Relaxed surfaces of Y2Mn3Al (R-3m)

Miller indices refer to the conventional cell with roughly a = 5.6 Å, c = 13.6 Å. A slab's termination, or an adsorbate's site, needn't be the most stable one. Unless it was free, the lattice is the bulk crystal's, which may come from another functional.

A (0001) slab (12 Al, 36 Mn and 24 Y atoms, net moment 0.1 μB), relaxed in r2SCAN with the first 28 atoms held:
72
Lattice="9.6032 0 0 0 11.1199 0 0 0 29.0033" pbc="T T F"
Al 6.245 0.035 12.218
Al 1.443 2.815 12.218
Al 6.245 5.595 12.218
Al 1.443 8.375 12.218
Y 7.833 2.746 12.797
Y 3.031 5.526 12.797
Y 7.833 8.306 12.797
Y 3.031 11.086 12.797
Mn 0.616 1.451 14.488
Mn 5.393 1.451 14.515
Mn 3.005 2.692 14.502
Mn 0.592 4.231 14.515
Mn 5.418 4.231 14.488
Mn 7.806 5.472 14.502
Mn 0.616 7.011 14.488
Mn 5.393 7.011 14.515
Mn 3.005 8.252 14.502
Mn 0.592 9.791 14.515
Mn 5.418 9.791 14.488
Mn 7.806 11.032 14.502
Y 7.78 2.746 16.206
Y 2.978 5.526 16.206
Y 7.78 8.306 16.206
Y 2.978 11.086 16.206
Al 9.368 0.035 16.786
Al 4.566 2.815 16.786
Al 9.368 5.595 16.786
Al 4.566 8.375 16.786
Al 3.049 0.038 7.859
Al 7.901 2.803 7.867
Y 9.532 0.074 8.215
Y 4.784 2.57 8.248
Y 9.435 5.402 8.3
Y 4.551 8.411 8.29
Mn 2.25 1.495 9.894
Mn 2.309 4.246 9.918
Mn 7.038 4.271 9.875
Mn 2.226 7.017 9.949
Mn 7.086 7.044 9.875
Mn 2.255 9.761 9.934
Mn 7.027 9.814 9.936
Mn 7.105 1.411 9.959
Mn 9.449 2.729 9.979
Mn 4.653 5.472 9.995
Mn 9.449 8.247 9.97
Mn 4.637 11.055 9.954
Y 4.666 2.725 11.562
Y 9.47 5.507 11.576
Y 4.648 8.277 11.579
Y 9.446 11.06 11.565
Y 1.341 2.727 17.427
Y 6.164 5.498 17.427
Y 1.364 8.283 17.437
Y 6.144 11.065 17.44
Mn 6.157 2.691 19.008
Mn 1.362 5.467 19.034
Mn 6.171 8.274 19.048
Mn 3.705 9.75 19.043
Mn 1.362 11.071 19.023
Mn 3.773 1.493 19.127
Mn 8.5 1.467 19.087
Mn 8.587 4.235 19.054
Mn 3.726 4.266 19.133
Mn 3.782 7.034 19.066
Mn 8.555 6.98 19.067
Mn 8.561 9.839 19.111
Y 1.377 2.623 20.704
Y 6.256 5.629 20.715
Y 1.28 8.415 20.788
Y 6.028 10.912 20.754
Al 2.91 0.024 21.136
Al 7.761 8.378 21.142
